Relaxed crystal structures

Fe5O8 (P43212), relaxed in HSE06:
{"group": "P4_32_12", "cell": {"a": 8.182, "c": 8.599}, "sites": [["Fe", "8b", 0.7473, 0.9907, 0.1222], ["Fe", "4a", 0.62, 0.62, 0], ["Fe", "8b", 0.3626, 0.8792, 0.9832], ["O", "8b", 0.6179, 0.852, 0.9854], ["O", "8b", 0.1151, 0.4017, 0.9875], ["O", "8b", 0.1355, 0.8468, 0.0078], ["O", "8b", 0.401, 0.6316, 0.0104]]}

Fe9O14 (P21/c), relaxed in r2SCAN+U:
{"group": "P2_1/c", "cell": {"a": 17.088, "b": 5.033, "c": 5.413, "beta": 90.51}, "sites": [["Fe", "2a", 0, 0, 0], ["Fe", "4e", 0.1297, 0.0041, 0.6585], ["Fe", "4e", 0.2205, 0.5043, 0.6136], ["Fe", "4e", 0.3454, 0.499, 0.2368], ["Fe", "4e", 0.4373, -0.0005, 0.1882], ["O", "4e", 0.0313, 0.8342, 0.7079], ["O", "4e", 0.1068, 0.351, 0.5106], ["O", "4e", 0.1779, 0.8084, 0.3925], ["O", "4e", 0.2401, 0.3458, 0.2584], ["O", "4e", 0.3258, 0.8475, 0.0923], ["O", "4e", 0.3913, 0.3054, 0.9623], ["O", "4e", 0.4579, 0.8481, 0.8323]]}

Fe3O5 (P21/c), relaxed in r2SCAN+U:
{"group": "P2_1/c", "cell": {"a": 6.034, "b": 8.028, "c": 10.147, "beta": 125.58}, "sites": [["Fe", "4e", 0.1462, 0.1316, 0.1328], ["Fe", "4e", 0.2414, 0.7265, 0.7614], ["Fe", "4e", 0.2457, 0.5031, 0.0082], ["O", "4e", 0.0133, 0.0842, 0.9138], ["O", "4e", 0.1271, 0.582, 0.1405], ["O", "4e", 0.1352, 0.733, 0.8999], ["O", "4e", 0.3514, 0.051, 0.3487], ["O", "4e", 0.3803, 0.2136, 0.642]]}
